Relaxed point defects in In2S3 (I41/amd)

Each is one defect in a periodic cell, named by the atoms that it adds and removes. Nearby atoms may have rearranged, and its site needn't be the most stable one. Unless it was free, the lattice is the bulk crystal's, which may come from another functional.

S in place of one In atom (In31S49, charge +1), loosely relaxed in r2SCAN:
80
Lattice="-7.6746 -7.6746 0 7.6746 -7.6746 0 -3.8373 -3.8373 16.3364" pbc="T T T"
S -1.871 -13.447 0.019
In -7.655 -7.692 0.004
In -0.019 -7.692 0.017
S -1.853 -5.758 0.005
S 1.879 -5.777 0.032
In -3.836 -9.577 1.449
In 3.843 -9.592 1.485
S 0.018 -15.254 2.545
S -0.015 -11.594 2.515
S 0.021 -3.921 2.525
S -0.016 -7.587 2.558
In -1.779 -13.427 2.68
In 1.78 -13.407 2.662
In 1.784 -5.762 2.692
In -1.779 -5.735 2.674
S -3.836 -11.656 2.83
S -3.846 -7.488 2.815
S 3.849 -7.495 2.842
S -3.835 -3.992 2.852
S -2.072 -13.382 5.341
S -5.605 -5.704 5.336
S -2.105 -5.72 5.331
S 2.111 -5.722 5.338
In -3.811 -11.321 5.463
In 3.812 -11.331 5.493
S -1.99 -9.528 5.535
S 1.99 -9.535 5.548
In -3.85 -7.763 5.459
In 3.851 -7.768 5.485
S -5.654 -9.561 5.628
S 5.654 -9.567 5.641
In 0.003 -13.382 6.719
In 0 -5.796 6.655
In -1.864 -9.433 8.046
S -7.672 -11.458 8.138
In 1.86 -9.428 8.059
In -1.926 -17.248 8.17
S 0 -11.352 8.25
S -3.721 -11.341 8.181
S 3.72 -11.344 8.195
In -5.75 -9.575 8.158
S -7.675 -7.686 8.217
S -3.813 -7.687 8.151
S 3.814 -7.684 8.168
S -0.006 -7.693 8.262
In -3.872 -13.337 9.658
In -3.797 -5.679 9.656
S -9.494 -9.633 10.698
S -5.841 -9.639 10.69
In 0 -11.621 10.839
In -7.67 -11.466 10.771
S -1.644 -9.539 10.937
S 1.649 -9.545 10.942
In -7.664 -7.882 10.87
S -1.777 -13.478 11.013
S 1.781 -13.478 11.011
S -5.908 -13.448 10.993
S -1.764 -5.777 10.996
S 0.001 -8.306 11.206
S 0.002 -7.771 13.314
S 0 -15.242 13.49
In -5.504 -13.285 13.515
S 0.002 -11.781 13.488
S -7.673 -11.736 13.46
In -2.164 -5.629 13.518
In -2.038 -13.466 13.693
In -5.634 -5.806 13.687
S -3.868 -15.23 13.765
S -3.732 -11.534 13.796
S 3.734 -11.549 13.785
S -3.806 -7.569 13.769
In -0.002 -9.754 14.889
In -7.67 -9.657 14.858
S -5.736 -13.442 16.211
S -1.935 -5.771 16.215
S -1.983 -17.271 16.333
In -3.874 -15.351 16.31
S -1.978 -13.444 16.326
In -3.794 -7.679 16.319
S -5.689 -5.777 16.322

In in place of one S atom (In33S47, charge +1), loosely relaxed in r2SCAN:
80
Lattice="-7.6746 -7.6746 0 7.6746 -7.6746 0 -3.8373 -3.8373 16.3364" pbc="T T T"
S -1.866 -13.449 0.014
S 1.864 -13.428 0.01
In -0.037 -11.511 0.006
In 3.818 -9.511 1.436
In -3.821 -9.51 1.457
S 0.012 -15.274 2.53
S -0.014 -11.616 2.549
S -0.01 -7.521 2.528
S 0.012 -3.871 2.501
In -1.797 -5.682 2.606
In 1.795 -5.7 2.615
In -1.776 -13.462 2.661
In 1.775 -13.438 2.657
S -3.759 -11.589 2.801
S 3.76 -11.583 2.8
S -3.809 -7.462 2.867
S 3.811 -7.472 2.867
S -2.158 -5.552 5.197
S 2.162 -5.561 5.201
S -2.067 -13.36 5.342
S -5.605 -5.681 5.339
In -3.713 -11.307 5.394
In 3.717 -11.303 5.398
S -5.459 -9.482 5.596
S 5.468 -9.484 5.598
In -3.68 -7.656 5.556
In 3.687 -7.661 5.56
S -1.805 -9.431 5.927
S 1.815 -9.434 5.919
In -0.001 -5.545 6.482
In 0.004 -13.403 6.697
In 0.02 -8.041 7.531
In -1.903 -17.199 8.128
S -3.95 -11.578 8.105
S -7.67 -11.327 8.084
In -5.765 -9.521 8.128
S -3.725 -3.901 8.107
S -3.735 -7.752 8.217
S 3.736 -7.756 8.219
S -7.672 -7.703 8.189
S 0.001 -11.556 8.346
In -2.129 -9.938 8.476
In 2.127 -9.939 8.488
In -3.829 -13.48 9.729
In -3.839 -5.804 9.733
S -9.51 -9.62 10.67
S -5.834 -9.622 10.671
In 0.02 -7.96 10.708
In -7.673 -11.403 10.762
S -5.975 -13.494 10.938
S -1.865 -9.717 10.924
S 1.884 -9.736 10.943
In -7.672 -7.868 10.897
S -1.688 -5.823 10.933
S 1.753 -13.491 11.049
In 0 -11.469 11.031
S -1.753 -13.491 11.052
S -7.674 -11.685 13.422
S 0.004 -7.547 13.407
S -0.004 -15.211 13.499
In -5.642 -13.454 13.617
S -0.003 -11.74 13.597
In -2.025 -5.777 13.611
In -2.088 -13.47 13.687
S -3.856 -11.627 13.745
In -5.596 -5.784 13.684
S -3.818 -3.953 13.745
S -3.863 -15.286 13.792
S -3.815 -7.601 13.771
In -7.689 -9.633 14.83
In 0.014 -9.567 14.833
S -5.709 -13.41 16.273
S -2.017 -13.418 16.315
In -11.486 -11.51 16.299
In -3.861 -11.495 16.305
S -5.707 -9.567 16.321
S -1.966 -9.583 16.329
In -3.802 -7.651 16.307
S -5.69 -5.742 16.312
S -1.937 -5.735 16.271

In in place of one S atom (In33S47, charge +3), relaxed in r2SCAN:
80
Lattice="-7.6746 -7.6746 0 7.6746 -7.6746 0 -3.8373 -3.8373 16.3364" pbc="T T T"
S -1.82 -13.481 0.068
S 1.822 -13.481 0.073
S -1.878 -5.714 0.06
S 1.873 -5.713 0.054
In -3.87 -9.509 1.379
In 3.863 -9.503 1.377
S 0 -7.574 2.53
S 0.004 -11.769 2.559
S 0.001 -3.892 2.563
In -2.023 -13.217 2.668
In 2.032 -13.215 2.669
In -1.783 -5.781 2.704
In 1.788 -5.78 2.694
S -3.936 -11.564 2.825
S -3.903 -7.477 2.834
S 3.906 -7.474 2.834
S -3.732 -3.884 2.822
In -7.675 -8.939 3.699
S -2.07 -13.433 5.275
S -5.603 -5.76 5.278
S -2.085 -5.738 5.307
S 2.09 -5.74 5.304
In -3.857 -11.387 5.523
In 3.862 -11.389 5.517
In -3.845 -7.781 5.508
In 3.844 -7.779 5.512
S -5.711 -9.573 5.603
S -2.068 -9.592 5.595
S 2.07 -9.595 5.594
S 5.714 -9.574 5.602
In 0.001 -13.405 6.699
In 0.005 -5.738 6.703
S -3.863 -11.437 8.13
S 3.864 -11.44 8.124
S -3.862 -7.729 8.12
S 3.862 -7.727 8.126
S -7.67 -11.431 8.192
S -0.002 -11.437 8.164
In -9.575 -9.577 8.227
In -5.771 -9.572 8.233
In -1.919 -9.576 8.156
In 1.921 -9.585 8.155
S -7.679 -7.719 8.186
S 0.009 -7.729 8.159
In -3.838 -5.753 9.643
In -3.841 -13.422 9.652
S -1.83 -9.588 10.695
S 1.837 -9.6 10.696
In -0.007 -11.365 10.832
S -9.506 -9.593 10.752
S -5.852 -9.586 10.76
In 0.015 -7.83 10.829
In -7.67 -11.37 10.868
In -7.69 -7.816 10.871
S -5.927 -13.435 11.007
S -1.754 -13.424 11.009
S 1.724 -13.442 10.962
S -1.726 -5.778 10.96
S -0.02 -15.186 13.53
S -7.692 -11.702 13.515
S 0.008 -11.687 13.497
S 0.011 -7.522 13.506
S -3.843 -3.934 13.48
In -5.613 -13.434 13.626
In -2.071 -13.412 13.625
In -5.633 -5.793 13.561
In -2.057 -5.806 13.556
S -3.834 -15.272 13.8
S -3.849 -11.586 13.785
S -3.85 -7.601 13.771
In -7.662 -9.614 14.839
In -0.014 -9.61 14.838
In 3.84 -11.416 15.907
In -3.837 -15.324 16.317
S -5.698 -13.431 16.318
S -1.984 -13.424 16.318
In -3.844 -11.472 16.306
In -3.843 -7.648 16.299
S -5.606 -5.642 16.303
S -2.072 -5.648 16.303

In in place of one S atom (In33S47, charge +5), relaxed in r2SCAN:
80
Lattice="-7.6746 -7.6746 0 7.6746 -7.6746 0 -3.8373 -3.8373 16.3364" pbc="T T T"
S -1.837 -9.563 0.039
S 1.85 -9.565 0.023
S -1.835 -1.997 0.027
S 1.825 -1.992 0.039
In -0.005 -0.035 0.045
S -1.879 -13.461 0.08
S 1.885 -13.457 0.063
In 0.007 -11.522 0.053
S -1.773 -5.754 0.134
S 1.771 -5.762 0.145
In -3.844 -9.591 1.507
In 3.845 -9.595 1.508
S 0.006 -15.318 2.604
S 0.003 -11.625 2.602
In -1.747 -13.483 2.68
In 1.755 -13.477 2.667
S 0 -7.599 2.651
In -1.86 -5.751 2.756
In 1.862 -5.754 2.763
S -3.797 -11.689 2.904
S -3.842 -7.532 2.929
S 3.847 -7.537 2.932
S -3.873 -4.012 2.909
S 0.003 -3.938 2.884
In 0.002 -7.82 5.11
S -2.052 -13.433 5.378
S -1.842 -5.862 5.402
S 1.844 -5.866 5.405
S -5.621 -5.755 5.374
In 0.001 -3.678 5.409
In -3.75 -11.488 5.469
In 3.755 -11.487 5.476
S -5.557 -9.697 5.617
S 5.562 -9.698 5.624
In -3.822 -7.667 5.552
In 3.825 -7.673 5.556
S -1.911 -9.443 5.796
S 1.909 -9.444 5.803
In 0.003 -13.401 6.825
S 0.004 -3.795 7.938
S -3.892 -11.566 8.104
S -3.782 -3.881 8.111
In -5.843 -9.681 8.239
S -3.859 -7.81 8.159
S 3.867 -7.821 8.165
S -7.668 -7.749 8.207
S -0.003 -11.38 8.267
In -9.497 -9.683 8.253
In -2.117 -9.799 8.353
In 2.11 -9.796 8.366
In -3.831 -13.533 9.718
In -3.839 -5.849 9.717
S -9.492 -9.647 10.77
S -5.814 -9.641 10.755
S -1.824 -9.54 10.782
S 1.793 -9.533 10.792
In -7.655 -7.845 10.901
S -5.971 -13.463 10.991
S -1.734 -13.458 11.025
S 1.735 -13.426 11.018
In -7.647 -11.355 11.036
In -0.016 -11.391 10.958
S -1.697 -5.761 10.984
In -0.021 -7.806 11.16
S 0.027 -15.198 13.53
S -7.648 -11.705 13.598
S -0.027 -11.691 13.555
In -5.593 -13.466 13.691
In -2.058 -13.5 13.677
S -3.824 -11.625 13.685
S -3.823 -7.581 13.661
S -0.024 -7.505 13.66
In -5.618 -5.742 13.668
In -2.08 -5.705 13.678
S -3.847 -15.303 13.844
S -3.854 -3.91 13.836
In -7.646 -9.579 14.92
In -0.027 -9.641 14.957
In -3.836 -11.54 16.18
In -3.836 -7.69 16.15

In in place of one S atom (In33S47, charge -1), loosely relaxed in r2SCAN:
80
Lattice="-7.6746 -7.6746 0 7.6746 -7.6746 0 -3.8373 -3.8373 16.3364" pbc="T T T"
In -0.001 -3.945 0.045
In 0.025 -7.784 0.112
S -5.856 -5.912 0.14
S 1.891 -5.851 0.091
S -1.789 -1.979 0.132
S 1.889 -1.993 0.058
In -0.018 -0.11 0.12
S -1.815 -5.91 0.186
In -3.79 -9.601 1.499
In 3.855 -9.597 1.513
S 0.038 -11.58 2.514
S 0.033 -4.008 2.603
S -0.05 -15.262 2.669
In 1.753 -13.461 2.744
In -1.767 -13.377 2.66
S 0.075 -7.714 2.657
In 1.8 -5.827 2.72
S 3.868 -7.499 2.844
In -1.721 -5.863 2.755
S -3.842 -4.035 2.823
S -3.826 -11.682 2.851
S -3.831 -7.539 2.879
S -2.081 -13.376 5.317
S -5.606 -5.731 5.344
S -2.101 -5.742 5.33
S 2.099 -5.727 5.333
In 3.816 -11.315 5.386
In -3.87 -11.315 5.457
In -3.871 -7.785 5.52
In 3.876 -7.76 5.48
S -2.033 -9.55 5.606
S 5.678 -9.569 5.568
S -5.711 -9.542 5.627
S 2.016 -9.52 5.563
In -0.021 -13.419 6.699
In -0.002 -5.736 6.651
S 3.798 -11.444 8.01
S -3.872 -11.39 8.079
S -0.003 -11.396 8.119
In 1.927 -9.533 8.108
S 3.845 -7.683 8.102
In -1.94 -1.986 8.095
S -0.065 -15.397 8.2
S -7.679 -11.474 8.178
In -5.79 -9.564 8.187
In -1.93 -9.55 8.151
S -3.856 -7.708 8.153
S -0.004 -7.693 8.158
In -3.959 -13.356 9.567
In -3.833 -5.666 9.607
S -9.679 -9.723 10.599
S 1.87 -9.522 10.649
S -5.946 -9.619 10.712
S -1.794 -9.578 10.681
In -0.267 -15.476 10.795
In 0.084 -11.333 10.761
In 0.005 -7.787 10.821
S 1.777 -13.33 10.877
S -1.895 -13.242 10.885
In -7.765 -11.377 10.877
S -5.958 -13.412 11.007
S -1.775 -5.778 11.013
In -2.2 -13.01 13.444
S -0.076 -11.553 13.419
S -7.712 -11.81 13.53
In -7.478 -7.585 13.47
S 0.085 -7.558 13.484
In -5.507 -5.765 13.623
S -3.648 -15.121 13.73
In -5.643 -13.46 13.662
In -2.002 -5.811 13.721
S -4.039 -11.46 13.869
S -3.645 -7.694 13.858
S -3.807 -3.975 13.87
In -0.023 -9.583 14.889
In -7.676 -9.766 15.015
S -1.86 -13.478 16.197
S -5.662 -17.281 16.335
In -3.707 -15.419 16.287
S -5.649 -13.526 16.322

In in place of one S atom (In33S47, charge -3), relaxed in r2SCAN:
80
Lattice="-7.6746 -7.6746 0 7.6746 -7.6746 0 -3.8373 -3.8373 16.3364" pbc="T T T"
In -7.544 -7.771 0.216
In -3.676 -9.722 1.518
In 3.78 -9.651 1.465
S -0.106 -11.247 2.408
S -0.019 -7.61 2.542
S -0.054 -3.985 2.52
In -1.843 -5.837 2.593
In 1.77 -5.799 2.638
In 1.61 -13.215 2.695
In -1.572 -13.476 2.761
S -3.817 -7.628 2.816
S 3.716 -7.608 2.844
S -3.832 -11.785 2.881
S -3.841 -4.025 2.876
In -7.433 -8.176 3.135
S -2.1 -5.741 5.304
S 2.036 -5.735 5.329
In -3.857 -7.787 5.42
In 3.811 -7.791 5.431
In -3.853 -11.363 5.455
In 3.815 -11.367 5.488
S -5.564 -5.713 5.533
S -2.171 -13.391 5.566
S -5.7 -9.571 5.628
S -2.03 -9.569 5.628
S 1.986 -9.574 5.65
S 5.642 -9.577 5.638
In -0.038 -5.724 6.673
In -0.018 -13.388 6.761
S -3.89 -11.419 8.137
S -3.843 -7.7 8.127
S 3.808 -7.712 8.132
In -1.943 -17.226 8.192
S -7.702 -11.429 8.195
S -0.027 -11.406 8.242
S 3.845 -11.402 8.154
In -5.76 -9.562 8.183
In -1.96 -9.573 8.166
In 1.901 -9.567 8.177
S -7.687 -7.72 8.225
S -0.03 -7.7 8.178
In -3.823 -13.401 9.618
In -3.839 -5.724 9.625
S -9.517 -9.552 10.734
S -5.853 -9.575 10.72
S -1.859 -9.564 10.71
S 1.815 -9.546 10.713
In -0.035 -7.775 10.82
S -5.924 -13.397 10.931
In -7.704 -11.345 10.867
In -0.01 -11.327 10.896
In -7.666 -7.776 10.861
S -1.746 -13.398 10.966
S 1.774 -13.381 10.983
S -1.768 -5.722 10.979
S 0.056 -15.112 13.417
S 0.004 -7.47 13.388
S -7.635 -11.652 13.452
S 0.009 -11.635 13.477
In -5.582 -13.408 13.554
In -2.024 -13.425 13.638
S -3.819 -15.252 13.693
S -3.798 -11.596 13.722
S -3.831 -7.583 13.748
In -2.018 -5.763 13.693
In -5.573 -5.688 13.673
S -3.763 -3.952 13.876
In -7.686 -9.525 14.784
In 0.027 -9.511 14.846
S -1.98 -13.451 16.238
S -5.694 -13.433 16.173
S -1.882 -17.195 16.303
In -3.894 -15.457 16.253
In -3.829 -11.581 16.314
S -5.686 -9.668 16.287
S -1.991 -9.669 16.321
S 1.93 -9.638 16.332
In -3.835 -7.731 16.296
S -1.77 -6.042 16.268
S -5.801 -5.929 16.267

In in place of one S atom (In33S47, charge +2, atomic moments summing to 0.6 μB), loosely relaxed in r2SCAN:
80
Lattice="-7.6746 -7.6746 0 7.6746 -7.6746 0 -3.8373 -3.8373 16.3364" pbc="T T T"
In 0.008 -15.338 0.001
S -1.852 -13.429 0.036
S 1.859 -13.417 0.017
In -0.009 -11.492 0.011
S 1.853 -5.745 0.015
In -3.831 -9.538 1.469
In 3.83 -9.545 1.462
S -0.001 -3.892 2.525
S 0.01 -15.256 2.559
S -0.002 -11.592 2.557
S -0.005 -7.545 2.555
In -1.789 -5.714 2.612
In 1.78 -5.715 2.629
In -1.765 -13.433 2.67
In 1.773 -13.421 2.658
S -3.798 -11.626 2.815
S -3.874 -3.951 2.817
S -3.829 -7.472 2.858
S 3.832 -7.478 2.854
S -2.123 -5.655 5.242
S 2.125 -5.655 5.247
S -2.074 -13.38 5.341
S -5.598 -5.703 5.339
In -3.849 -11.391 5.405
In 3.852 -11.392 5.414
In -3.818 -7.708 5.491
In 3.822 -7.715 5.485
S 5.579 -9.551 5.63
S -5.572 -9.548 5.626
S -1.945 -9.519 5.719
S 1.954 -9.523 5.7
In -0.002 -5.55 6.576
In 0.004 -13.444 6.693
In 0.015 -8.301 6.854
S -3.92 -11.552 8.124
S -3.758 -3.87 8.129
In -1.907 -17.222 8.169
S -7.671 -11.405 8.184
In -5.76 -9.549 8.165
S -3.742 -7.756 8.161
S 3.748 -7.758 8.157
S -7.669 -7.721 8.208
S 0 -11.518 8.271
In -2.099 -9.861 8.369
In 2.094 -9.849 8.377
In -3.839 -13.501 9.711
In -3.828 -5.822 9.713
S -9.509 -9.595 10.702
S -5.829 -9.597 10.699
S -1.808 -9.595 10.822
S 1.818 -9.6 10.837
In -7.67 -11.364 10.864
In -7.669 -7.827 10.896
S -5.968 -13.479 10.985
S -1.753 -13.444 11.026
S 1.758 -13.443 11.024
In 0.002 -11.424 10.961
S -1.698 -5.802 10.984
In 0.007 -7.853 11.123
S 0.001 -15.182 13.498
S -7.675 -11.672 13.474
S -0.002 -11.7 13.54
S 0 -7.491 13.615
In -5.603 -13.399 13.671
In -2.072 -13.448 13.68
In -5.605 -5.753 13.679
In -2.073 -5.709 13.667
S -3.858 -15.255 13.793
S -3.825 -11.59 13.767
S -3.821 -7.567 13.778
S -3.849 -3.9 13.773
In -7.685 -9.591 14.856
In 0.01 -9.625 14.904
S -5.693 -13.399 16.313
S -1.988 -13.411 16.315
In -3.839 -11.498 16.331
S -5.694 -9.571 16.329
In -3.83 -7.642 16.323
S -5.7 -5.734 16.313
S -1.967 -5.722 16.31

In in place of one S atom (In33S47, charge +4, atomic moments summing to 0.7 μB), relaxed in r2SCAN:
80
Lattice="-7.6746 -7.6746 0 7.6746 -7.6746 0 -3.8373 -3.8373 16.3364" pbc="T T T"
S -1.846 -9.567 0.032
S 1.857 -9.568 0.021
S -1.831 -1.977 0.018
S 1.827 -1.975 0.027
In -0.001 -0.018 0.037
S -1.876 -13.457 0.078
S 1.885 -13.453 0.062
In 0.007 -11.519 0.051
S 1.781 -5.751 0.142
S -1.785 -5.741 0.129
In -3.846 -9.592 1.501
In 3.848 -9.595 1.5
S 0.007 -15.309 2.592
S 0.003 -11.621 2.597
In -1.751 -13.476 2.695
In 1.76 -13.47 2.683
S 0 -7.568 2.665
In -1.861 -5.731 2.754
In 1.862 -5.735 2.762
S -3.796 -11.679 2.87
S -3.841 -7.532 2.917
S 3.845 -7.537 2.92
S -3.874 -4.002 2.873
S 0.002 -3.921 2.857
In 0 -7.834 5.22
S -2.053 -13.45 5.37
S -5.622 -5.771 5.368
S -1.938 -5.764 5.386
S 1.938 -5.766 5.389
In -0.002 -3.717 5.425
In -3.831 -11.504 5.464
In 3.833 -11.504 5.47
In -3.842 -7.69 5.547
S -5.636 -9.669 5.636
S 5.637 -9.67 5.643
In 3.842 -7.696 5.55
S -2.003 -9.536 5.76
S 2.001 -9.537 5.762
In 0.001 -13.441 6.791
S 0.003 -3.807 7.991
S -3.915 -11.578 8.135
S -3.759 -3.894 8.14
S -0.004 -11.409 8.243
In -5.846 -9.675 8.246
S -3.848 -7.814 8.163
S 3.854 -7.822 8.167
S -7.67 -7.741 8.249
In -2.12 -9.831 8.314
In 2.115 -9.828 8.318
In -9.498 -9.675 8.26
In -3.836 -13.536 9.719
In -3.834 -5.854 9.717
S -9.497 -9.647 10.783
S -5.814 -9.641 10.769
S -1.821 -9.55 10.751
S 1.793 -9.547 10.753
In -0.016 -11.401 10.931
In -7.658 -7.853 10.927
S -5.967 -13.473 11.007
S -1.741 -13.459 11.039
S 1.739 -13.434 11.026
In -7.648 -11.369 10.987
S -1.693 -5.778 10.992
In -0.016 -7.823 11.152
S 0.022 -15.187 13.543
S -0.022 -11.68 13.545
S -7.651 -11.697 13.579
In -2.063 -13.473 13.686
In -5.59 -13.44 13.697
S -3.824 -11.602 13.736
S -3.822 -7.577 13.678
S -0.018 -7.507 13.653
In -5.613 -5.737 13.668
In -2.074 -5.705 13.678
S -3.848 -15.287 13.843
S -3.849 -3.903 13.824
In -7.646 -9.581 14.918
In -0.027 -9.634 14.958
In -3.836 -7.681 16.177
In -3.837 -11.541 16.258

In in place of one S atom (In33S47, charge -2, atomic moments summing to 0.6 μB), relaxed in r2SCAN:
80
Lattice="-7.6746 -7.6746 0 7.6746 -7.6746 0 -3.8373 -3.8373 16.3364" pbc="T T T"
S 5.735 -5.796 0.006
In -7.635 -7.768 0.151
In 3.742 -9.613 1.435
In -3.762 -9.697 1.505
S -0.016 -11.447 2.436
S 0.027 -7.587 2.55
S -0.013 -3.934 2.516
In 1.806 -13.177 2.632
In -1.783 -5.82 2.64
In 1.817 -5.757 2.638
In -1.564 -13.671 2.794
S -3.783 -7.584 2.83
S -3.79 -11.758 2.876
S 3.708 -7.602 2.858
S -3.774 -3.98 2.878
In -7.269 -8.238 3.055
S -2.091 -5.727 5.318
S 2.049 -5.726 5.326
In -3.846 -7.771 5.447
S -5.597 -5.711 5.402
S -2.174 -13.398 5.54
In -3.842 -11.36 5.452
In 3.831 -11.362 5.514
In 3.797 -7.782 5.468
S -5.681 -9.56 5.618
S -2.026 -9.558 5.627
S 1.992 -9.588 5.648
S 5.653 -9.554 5.627
In -0.018 -13.389 6.732
In -0.019 -5.722 6.688
S -3.883 -11.416 8.136
S -3.848 -7.691 8.132
S 3.803 -7.714 8.148
In -1.933 -17.215 8.184
S -7.697 -11.419 8.19
S -0.019 -11.419 8.232
S 3.848 -11.417 8.155
In -5.756 -9.562 8.188
In -1.952 -9.575 8.165
In 1.906 -9.58 8.182
S -7.675 -7.708 8.219
S -0.019 -7.706 8.185
In -3.839 -13.394 9.628
In -3.847 -5.727 9.645
S -5.847 -9.564 10.724
S -1.855 -9.555 10.701
S 1.812 -9.554 10.717
S -9.51 -9.547 10.721
In -0.023 -7.768 10.82
In -7.69 -11.337 10.865
In -0.019 -11.332 10.89
In -7.667 -7.771 10.858
S -5.935 -13.389 10.955
S -1.759 -13.4 10.976
S 1.757 -13.383 10.999
S -1.768 -5.716 10.986
S 0.012 -15.132 13.437
S -0.016 -7.462 13.403
S -7.668 -11.634 13.47
S -0.026 -11.64 13.484
In -5.625 -13.403 13.596
In -2.073 -13.427 13.621
S -3.867 -15.257 13.692
S -3.842 -11.593 13.738
S -3.861 -7.574 13.74
In -5.616 -5.698 13.672
In -2.062 -5.749 13.653
S -3.811 -3.94 13.848
In -7.648 -9.527 14.823
In 0.004 -9.509 14.833
In -3.937 -15.477 16.239
S -2.022 -13.487 16.238
S -5.695 -13.449 16.24
S -1.808 -6.025 16.245
S -1.909 -17.21 16.309
In -3.827 -11.583 16.32
S -5.674 -9.664 16.327
S -2.002 -9.66 16.323
In -3.835 -7.722 16.285
S -5.82 -5.926 16.272
